Relaxed structures from a DFT study of AlMe2(OiPr) adsorbed on bare NiAl(110)

They can include metastable forms and reference structures, such as a clean host or a free molecule. Learned potentials proposed many of the starting structures, and made any amorphous part.

A slab (33 Al, 5 C, 13 H, 32 Ni and 1 O atoms), relaxed in r2SCAN+rVV10 with the first 32 atoms held:
84
Lattice="11.4299 0 0 -5.7149 8.0822 0 0 0 30" pbc="T T F"
Al 1.429 0 5
Al 4.286 0 5
Al 7.144 0 5
Al 10.001 0 5
Ni 0 2.021 5
Ni 2.857 2.021 5
Ni 5.715 2.021 5
Ni 8.572 2.021 5
Al -1.429 4.041 5
Al 1.429 4.041 5
Al 4.286 4.041 5
Al 7.144 4.041 5
Ni -2.857 6.062 5
Ni 0 6.062 5
Ni 2.857 6.062 5
Ni 5.715 6.062 5
Ni 0 0 7.021
Ni 2.857 0 7.021
Ni 5.715 0 7.021
Ni 8.572 0 7.021
Al -1.429 2.021 7.021
Al 1.429 2.021 7.021
Al 4.286 2.021 7.021
Al 7.144 2.021 7.021
Ni -2.857 4.041 7.021
Ni 0 4.041 7.021
Ni 2.857 4.041 7.021
Ni 5.715 4.041 7.021
Al -4.286 6.062 7.021
Al -1.429 6.062 7.021
Al 1.429 6.062 7.021
Al 4.286 6.062 7.021
Al 1.434 0.005 9.03
Al 7.138 0.002 9.037
Al 9.999 -0.001 9.04
Ni 0.001 2.017 9.01
Ni 2.856 2.026 9.015
Ni 5.71 2.021 9.003
Ni 8.574 2.018 9.011
Al -1.427 4.043 9.027
Al 1.428 4.045 9.04
Al 4.283 4.05 9.026
Al 7.144 4.036 9.045
Ni -0.001 6.059 9.009
Ni 2.853 6.065 9.008
Al -1.428 8.078 9.035
Ni -2.883 6.062 9.064
Ni 5.743 6.072 9.059
Ni 2.861 0.011 10.927
Ni 5.71 0.006 10.945
Ni 8.55 0.006 10.935
Ni -2.837 4.033 10.93
Ni -0.004 4.042 10.937
Ni 2.862 4.042 10.941
Ni 5.694 4.038 10.922
Ni 0.041 0.027 10.955
Al -1.423 2.015 11.135
Al 1.419 2.032 11.142
Al 4.291 2.024 11.126
Al 7.143 2.031 11.137
Al -1.407 6.061 11.12
Al 1.427 6.061 11.139
Al 4.275 6.08 11.105
Al 7.14 6.03 11.365
O -4.31 6.284 13.192
Al -4.996 8.001 13.43
H 8.07 4.533 13.647
H 5.628 4.17 13.81
H 3.103 0.866 13.955
H 1.931 2.176 14.033
H 4.038 7.184 14.12
C 2.077 1.112 14.248
C 7.448 5.263 14.183
H 9.936 0.83 14.368
C 4.744 7.952 14.447
C 6.178 4.59 14.656
H -2.293 6.393 14.909
H 5.529 5.301 15.171
H 2.008 1.008 15.338
H 6.42 3.777 15.344
C -3.177 5.888 15.3
H 4.949 7.789 15.513
H -3.777 6.615 15.853
H -2.857 5.114 15.999

A slab (33 Al, 5 C, 13 H, 32 Ni and 1 O atoms), relaxed in r2SCAN+rVV10 with the first 32 atoms held:
84
Lattice="11.4299 0 0 -5.7149 8.0822 0 0 0 30" pbc="T T F"
Al 1.429 0 5
Al 4.286 0 5
Al 7.144 0 5
Al 10.001 0 5
Ni 0 2.021 5
Ni 2.857 2.021 5
Ni 5.715 2.021 5
Ni 8.572 2.021 5
Al -1.429 4.041 5
Al 1.429 4.041 5
Al 4.286 4.041 5
Al 7.144 4.041 5
Ni -2.857 6.062 5
Ni 0 6.062 5
Ni 2.857 6.062 5
Ni 5.715 6.062 5
Ni 0 0 7.021
Ni 2.857 0 7.021
Ni 5.715 0 7.021
Ni 8.572 0 7.021
Al -1.429 2.021 7.021
Al 1.429 2.021 7.021
Al 4.286 2.021 7.021
Al 7.144 2.021 7.021
Ni -2.857 4.041 7.021
Ni 0 4.041 7.021
Ni 2.857 4.041 7.021
Ni 5.715 4.041 7.021
Al -4.286 6.062 7.021
Al -1.429 6.062 7.021
Al 1.429 6.062 7.021
Al 4.286 6.062 7.021
Al 4.281 0.003 9.037
Al 7.141 0 9.04
Al 10.007 0.005 9.03
Ni -0.001 2.026 9.015
Ni 2.853 2.021 9.004
Ni 5.717 2.019 9.011
Ni 8.573 2.017 9.011
Al -1.429 4.045 9.04
Al 1.426 4.05 9.026
Al 4.286 4.037 9.045
Al 7.146 4.044 9.027
Ni -2.858 6.06 9.009
Ni -0.004 6.065 9.008
Al -4.284 8.079 9.034
Ni 2.885 6.072 9.059
Ni 5.689 6.063 9.064
Ni 0.006 0.012 10.926
Ni 2.853 0.007 10.945
Ni 5.693 0.006 10.935
Ni 0.005 4.042 10.942
Ni 2.837 4.039 10.922
Ni 5.735 4.034 10.93
Ni 8.569 4.042 10.937
Ni 8.61 0.028 10.954
Al 1.434 2.025 11.128
Al 4.285 2.032 11.137
Al 7.15 2.016 11.135
Al 9.991 2.032 11.143
Al -4.263 6.061 11.119
Al -1.43 6.061 11.139
Al 1.418 6.08 11.107
Al 4.283 6.033 11.363
O 4.271 6.29 13.189
Al 3.56 7.996 13.43
H 5.236 4.541 13.618
H 2.802 4.187 13.884
H 0.213 0.898 13.964
H -0.979 2.191 14.032
H 1.181 7.135 14.127
C 4.638 5.277 14.174
C 10.612 1.129 14.25
H 7.045 0.786 14.362
C 1.872 7.92 14.448
C 3.388 4.61 14.704
H 6.36 6.409 14.815
H 2.763 5.325 15.243
C 5.492 5.91 15.249
H 10.539 1.028 15.34
H 3.659 3.801 15.385
H 2.081 7.769 15.515
H 4.92 6.644 15.822
H 5.842 5.141 15.94

A slab (33 Al, 5 C, 13 H, 32 Ni and 1 O atoms), relaxed in r2SCAN+rVV10 with the first 32 atoms held:
84
Lattice="11.4299 0 0 -5.7149 8.0822 0 0 0 30" pbc="T T F"
Al 1.429 0 5
Al 4.286 0 5
Al 7.144 0 5
Al 10.001 0 5
Ni 0 2.021 5
Ni 2.857 2.021 5
Ni 5.715 2.021 5
Ni 8.572 2.021 5
Al -1.429 4.041 5
Al 1.429 4.041 5
Al 4.286 4.041 5
Al 7.144 4.041 5
Ni -2.857 6.062 5
Ni 0 6.062 5
Ni 2.857 6.062 5
Ni 5.715 6.062 5
Ni 0 0 7.021
Ni 2.857 0 7.021
Ni 5.715 0 7.021
Ni 8.572 0 7.021
Al -1.429 2.021 7.021
Al 1.429 2.021 7.021
Al 4.286 2.021 7.021
Al 7.144 2.021 7.021
Ni -2.857 4.041 7.021
Ni 0 4.041 7.021
Ni 2.857 4.041 7.021
Ni 5.715 4.041 7.021
Al -4.286 6.062 7.021
Al -1.429 6.062 7.021
Al 1.429 6.062 7.021
Al 4.286 6.062 7.021
Al 4.285 0.001 9.042
Al 10.002 0.002 9.034
Ni -0.002 2.022 9.009
Ni 2.854 2.017 9.009
Al -1.427 4.038 9.028
Al 1.429 4.037 9.039
Al 4.284 4.033 9.024
Al 7.143 4.046 9.046
Ni -2.858 6.063 9.008
Ni 0.002 6.064 9.008
Ni 2.857 6.056 9.017
Ni 5.709 6.061 9.005
Al -4.293 8.08 9.037
Al 1.435 8.076 9.028
Ni 5.744 2.01 9.058
Ni 8.547 2.019 9.062
Ni -2.838 4.05 10.931
Ni -0.003 4.04 10.939
Ni 2.862 4.039 10.94
Ni 5.691 4.042 10.921
Ni -2.881 8.075 10.937
Ni 2.859 8.071 10.927
Ni 5.709 8.076 10.945
Ni 0.046 8.055 10.954
Al -1.41 2.018 11.119
Al 1.427 2.021 11.139
Al 4.276 2.004 11.105
Al 1.423 6.048 11.14
Al -1.422 6.068 11.129
Al 4.292 6.056 11.133
Al 7.137 6.05 11.137
Al 7.14 2.051 11.367
O 7.122 1.796 13.194
Al 6.462 0.07 13.427
H 8.044 3.563 13.643
H 5.601 3.881 13.849
H 1.976 5.906 14.035
H 3.137 7.227 13.97
H 4.045 0.842 14.108
C 7.445 2.818 14.185
C 2.111 6.971 14.253
C 4.766 0.089 14.437
H -1.451 7.2 14.363
C 6.17 3.463 14.683
H 9.169 1.717 14.875
H 5.542 2.734 15.2
C 8.281 2.202 15.284
H 2.03 7.072 15.343
H 6.409 4.272 15.376
H 4.97 0.259 15.502
H 7.706 1.46 15.843
H 8.599 2.979 15.982

A slab (33 Al, 5 C, 13 H, 32 Ni and 1 O atoms), relaxed in r2SCAN+rVV10 with the first 32 atoms held:
84
Lattice="11.4299 0 0 -5.7149 8.0822 0 0 0 30" pbc="T T F"
Al 1.429 0 5
Al 4.286 0 5
Al 7.144 0 5
Al 10.001 0 5
Ni 0 2.021 5
Ni 2.857 2.021 5
Ni 5.715 2.021 5
Ni 8.572 2.021 5
Al -1.429 4.041 5
Al 1.429 4.041 5
Al 4.286 4.041 5
Al 7.144 4.041 5
Ni -2.857 6.062 5
Ni 0 6.062 5
Ni 2.857 6.062 5
Ni 5.715 6.062 5
Ni 0 0 7.021
Ni 2.857 0 7.021
Ni 5.715 0 7.021
Ni 8.572 0 7.021
Al -1.429 2.021 7.021
Al 1.429 2.021 7.021
Al 4.286 2.021 7.021
Al 7.144 2.021 7.021
Ni -2.857 4.041 7.021
Ni 0 4.041 7.021
Ni 2.857 4.041 7.021
Ni 5.715 4.041 7.021
Al -4.286 6.062 7.021
Al -1.429 6.062 7.021
Al 1.429 6.062 7.021
Al 4.286 6.062 7.021
Al 1.428 0.007 9.039
Al 4.289 0.004 9.03
Al 9.998 0.009 9.027
Ni 0 2.024 9.009
Ni 2.862 2.019 9.008
Al -1.432 4.039 9.045
Al 1.435 4.042 9.037
Al 4.291 4.038 9.039
Al 7.135 4.05 9.022
Ni -2.86 6.063 9.004
Ni 0 6.058 9.005
Ni 2.864 6.061 9.005
Ni 5.714 6.067 9.017
Al 1.43 8.076 9.045
Ni 5.747 2.022 9.061
Ni 8.536 2.032 9.061
Ni 2.865 0.006 10.936
Ni 8.582 -0.001 10.93
Ni 11.421 0.004 10.939
Ni 0.018 4.046 10.937
Ni 2.865 4.046 10.945
Ni 5.736 4.043 10.938
Ni -0.007 8.077 10.937
Ni 8.507 4.065 10.952
Al -1.423 2.036 11.101
Al 1.431 2.021 11.138
Al 4.273 2.027 11.113
Al -4.282 6.086 11.13
Al -1.438 6.054 11.12
Al 1.433 6.065 11.131
Al 4.282 6.064 11.129
Al 7.148 1.972 11.451
O 7.213 2.31 13.267
Al 7.763 4.083 13.403
H 5.703 0.077 13.708
H 2.562 7.937 13.781
H -1.158 3.557 14.013
H 5.314 4.798 13.969
H 6.378 6.189 14.153
C 6.313 5.104 14.291
H 4.945 1.512 14.422
C -1.963 4.187 14.4
H -1.587 5.217 14.389
C 5.771 0.805 14.523
C 7.104 1.517 14.488
C 8.287 0.58 14.6
H 9.229 1.13 14.56
H 7.142 2.247 15.307
H 6.388 4.924 15.371
H 8.244 0.033 15.544
H 5.659 0.271 15.469
H -2.126 3.925 15.453

A slab (33 Al, 5 C, 13 H, 32 Ni and 1 O atoms), relaxed in rev-vdW-DF2 with the first 32 atoms held:
84
Lattice="11.5225 0 0 -5.7612 8.1476 0 0 0 30.243" pbc="T T F"
Al 1.441 0 5.041
Al 4.321 0 5.041
Al 7.202 0 5.041
Al 10.082 0 5.041
Ni 0 2.037 5.041
Ni 2.88 2.037 5.041
Ni 5.761 2.037 5.041
Ni 8.641 2.037 5.041
Al -1.441 4.074 5.041
Al 1.441 4.074 5.041
Al 4.321 4.074 5.041
Al 7.202 4.074 5.041
Ni -2.88 6.111 5.041
Ni 0 6.111 5.041
Ni 2.88 6.111 5.041
Ni 5.761 6.111 5.041
Ni 0 0 7.078
Ni 2.88 0 7.078
Ni 5.761 0 7.078
Ni 8.641 0 7.078
Al -1.441 2.037 7.078
Al 1.441 2.037 7.078
Al 4.321 2.037 7.078
Al 7.202 2.037 7.078
Ni -2.88 4.074 7.078
Ni 0 4.074 7.078
Ni 2.88 4.074 7.078
Ni 5.761 4.074 7.078
Al -4.321 6.111 7.078
Al -1.441 6.111 7.078
Al 1.441 6.111 7.078
Al 4.321 6.111 7.078
Al 4.315 0.003 9.112
Al 7.199 0 9.116
Al 10.086 0.003 9.107
Ni -0.001 2.041 9.082
Ni 2.875 2.038 9.073
Ni 5.763 2.035 9.081
Ni 8.643 2.03 9.081
Al -1.441 4.077 9.116
Al 1.435 4.082 9.102
Al 4.322 4.07 9.119
Al 7.206 4.075 9.102
Ni -2.88 6.108 9.078
Ni -0.004 6.115 9.078
Ni 2.905 6.12 9.127
Ni 5.738 6.112 9.132
Al -4.316 8.144 9.107
Ni 0.009 0.012 11.012
Ni 2.876 0.006 11.04
Ni 5.737 0.006 11.026
Ni -2.882 4.075 11.031
Ni 0.003 4.075 11.037
Ni 2.86 4.069 11.011
Ni 5.782 4.065 11.02
Ni 8.68 0.026 11.055
Al 1.444 2.041 11.233
Al 4.319 2.048 11.239
Al 7.207 2.032 11.234
Al 10.074 2.047 11.24
Al -4.3 6.11 11.218
Al -1.442 6.111 11.242
Al 1.433 6.128 11.206
Al 4.32 6.08 11.454
O 4.302 6.33 13.297
Al 3.531 8.029 13.554
H 5.283 4.565 13.668
H 0.116 0.94 14.095
H 2.855 4.225 14.07
H -1.139 2.193 14.188
H 1.175 7.051 14.205
C 4.719 5.31 14.264
H 6.986 0.658 14.429
C 10.595 1.13 14.395
C 1.817 7.881 14.54
H 6.5 6.425 14.801
C 3.495 4.641 14.864
C 5.649 5.93 15.29
H 10.532 1.01 15.493
H 3.806 3.815 15.523
H 2.901 5.353 15.455
H 2.013 7.747 15.619
H 5.123 6.673 15.91
H 6.039 5.147 15.957

A slab (33 Al, 5 C, 13 H, 32 Ni and 1 O atoms), relaxed in vdW-DF2 with the first 32 atoms held:
84
Lattice="11.7522 0 0 -5.8761 8.3101 0 0 0 30.846" pbc="T T F"
Al 1.469 0 5.141
Al 4.407 0 5.141
Al 7.346 0 5.141
Al 10.283 0 5.141
Ni 0 2.078 5.141
Ni 2.938 2.078 5.141
Ni 5.876 2.078 5.141
Ni 8.814 2.078 5.141
Al -1.469 4.155 5.141
Al 1.469 4.155 5.141
Al 4.407 4.155 5.141
Al 7.346 4.155 5.141
Ni -2.938 6.233 5.141
Ni 0 6.233 5.141
Ni 2.938 6.233 5.141
Ni 5.876 6.233 5.141
Ni 0 0 7.219
Ni 2.938 0 7.219
Ni 5.876 0 7.219
Ni 8.814 0 7.219
Al -1.469 2.078 7.219
Al 1.469 2.078 7.219
Al 4.407 2.078 7.219
Al 7.346 2.078 7.219
Ni -2.938 4.155 7.219
Ni 0 4.155 7.219
Ni 2.938 4.155 7.219
Ni 5.876 4.155 7.219
Al -4.407 6.233 7.219
Al -1.469 6.233 7.219
Al 1.469 6.233 7.219
Al 4.407 6.233 7.219
Ni -0.002 2.078 9.248
Ni 2.934 2.079 9.244
Ni -2.941 6.231 9.249
Ni 0 6.238 9.248
Al 4.402 0.002 9.305
Al 7.353 0 9.321
Ni 5.88 2.075 9.253
Ni 8.813 2.067 9.255
Al -1.47 4.16 9.307
Al 1.464 4.16 9.295
Al 4.41 4.152 9.303
Al 7.346 4.157 9.297
Ni 2.959 6.24 9.283
Ni 5.855 6.237 9.285
Al -4.402 8.307 9.299
Al 4.401 8.309 9.313
Ni 0.01 0.004 11.245
Ni 2.936 4.154 11.245
Ni 2.933 0.005 11.279
Ni 5.852 0.005 11.263
Ni -2.941 4.159 11.268
Ni 0.003 4.156 11.273
Ni 5.875 4.157 11.26
Ni 8.859 0.02 11.353
Al -1.474 2.091 11.447
Al -4.395 6.232 11.446
Al 1.465 6.243 11.416
Al 1.473 2.082 11.465
Al 4.404 2.086 11.472
Al 7.346 2.079 11.458
Al -1.472 6.233 11.476
Al 4.409 6.198 11.799
O 4.321 6.419 13.664
Al 3.46 8.079 13.972
H 5.312 4.646 14.053
H -0.14 0.966 14.513
H 2.897 4.321 14.578
H 1.139 6.973 14.558
H -1.477 2.108 14.677
C 4.785 5.393 14.655
H 6.953 0.41 14.768
C 10.573 1.066 14.844
C 1.714 7.839 14.901
H 6.591 6.516 15.1
C 3.577 4.736 15.326
C 5.771 6.032 15.634
H 10.554 0.906 15.93
H 3.025 5.45 15.941
H 3.918 3.92 15.97
H 1.882 7.722 15.98
H 6.191 5.258 16.282
H 5.282 6.776 16.267

A slab (32 Al and 32 Ni atoms), relaxed in rev-vdW-DF2 with the first 32 atoms held:
64
Lattice="11.5225 0 0 -5.7612 8.1476 0 0 0 30.243" pbc="T T F"
Al 1.441 0 5.041
Al 4.321 0 5.041
Al 7.202 0 5.041
Al 10.082 0 5.041
Ni 0 2.037 5.041
Ni 2.88 2.037 5.041
Ni 5.761 2.037 5.041
Ni 8.641 2.037 5.041
Al -1.441 4.074 5.041
Al 1.441 4.074 5.041
Al 4.321 4.074 5.041
Al 7.202 4.074 5.041
Ni -2.88 6.111 5.041
Ni 0 6.111 5.041
Ni 2.88 6.111 5.041
Ni 5.761 6.111 5.041
Ni 0 0 7.078
Ni 2.88 0 7.078
Ni 5.761 0 7.078
Ni 8.641 0 7.078
Al -1.441 2.037 7.078
Al 1.441 2.037 7.078
Al 4.321 2.037 7.078
Al 7.202 2.037 7.078
Ni -2.88 4.074 7.078
Ni 0 4.074 7.078
Ni 2.88 4.074 7.078
Ni 5.761 4.074 7.078
Al -4.321 6.111 7.078
Al -1.441 6.111 7.078
Al 1.441 6.111 7.078
Al 4.321 6.111 7.078
Al 1.441 0 9.117
Al 4.321 0 9.117
Al 7.202 0 9.117
Al 10.082 0 9.117
Ni 0 2.037 9.082
Ni 2.879 2.036 9.083
Ni 5.761 2.037 9.083
Ni 8.643 2.037 9.083
Al -1.441 4.074 9.117
Al 1.441 4.074 9.117
Al 4.321 4.074 9.118
Al 7.202 4.074 9.117
Ni -2.88 6.11 9.082
Ni 0 6.11 9.082
Ni 2.88 6.111 9.082
Ni 5.761 6.111 9.082
Ni 0 0 11.038
Ni 5.761 0 11.038
Ni 8.642 0 11.037
Ni -2.88 4.073 11.039
Ni 0.001 4.074 11.038
Ni 2.88 4.074 11.038
Ni 5.761 4.074 11.038
Ni -2.881 8.147 11.038
Al -1.44 2.037 11.243
Al 1.44 2.036 11.242
Al 4.321 2.037 11.241
Al 7.202 2.037 11.242
Al -4.321 6.11 11.242
Al -1.44 6.111 11.241
Al 1.44 6.111 11.242
Al 4.321 6.11 11.241

A slab (32 Al and 32 Ni atoms), relaxed in vdW-DF2 with the first 32 atoms held:
64
Lattice="11.7522 0 0 -5.8761 8.3101 0 0 0 30.846" pbc="T T F"
Al 1.469 0 5.141
Al 4.407 0 5.141
Al 7.346 0 5.141
Al 10.283 0 5.141
Ni 0 2.078 5.141
Ni 2.938 2.078 5.141
Ni 5.876 2.078 5.141
Ni 8.814 2.078 5.141
Al -1.469 4.155 5.141
Al 1.469 4.155 5.141
Al 4.407 4.155 5.141
Al 7.346 4.155 5.141
Ni -2.938 6.233 5.141
Ni 0 6.233 5.141
Ni 2.938 6.233 5.141
Ni 5.876 6.233 5.141
Ni 0 0 7.219
Ni 2.938 0 7.219
Ni 5.876 0 7.219
Ni 8.814 0 7.219
Al -1.469 2.078 7.219
Al 1.469 2.078 7.219
Al 4.407 2.078 7.219
Al 7.346 2.078 7.219
Ni -2.938 4.155 7.219
Ni 0 4.155 7.219
Ni 2.938 4.155 7.219
Ni 5.876 4.155 7.219
Al -4.407 6.233 7.219
Al -1.469 6.233 7.219
Al 1.469 6.233 7.219
Al 4.407 6.233 7.219
Al 1.469 0 9.311
Al 4.407 0 9.311
Al 7.345 0 9.311
Al 10.283 0 9.311
Ni 0 2.077 9.252
Ni 2.938 2.077 9.252
Ni 5.876 2.077 9.252
Ni 8.814 2.077 9.252
Al -1.469 4.155 9.311
Al 1.469 4.155 9.311
Al 4.407 4.155 9.311
Al 7.345 4.155 9.311
Ni -2.939 6.232 9.252
Ni 0 6.232 9.252
Ni 2.938 6.232 9.252
Ni 5.876 6.232 9.252
Ni 2.938 -0.001 11.278
Ni 5.876 -0.001 11.278
Ni 8.814 -0.001 11.279
Ni -2.938 4.154 11.278
Ni 0 4.154 11.278
Ni 2.938 4.155 11.278
Ni 5.876 4.154 11.278
Ni -5.876 8.309 11.278
Al -1.469 2.077 11.475
Al 1.469 2.077 11.474
Al 4.407 2.077 11.475
Al 7.345 2.077 11.475
Al -4.407 6.232 11.475
Al -1.469 6.232 11.474
Al 1.469 6.232 11.475
Al 4.407 6.232 11.474
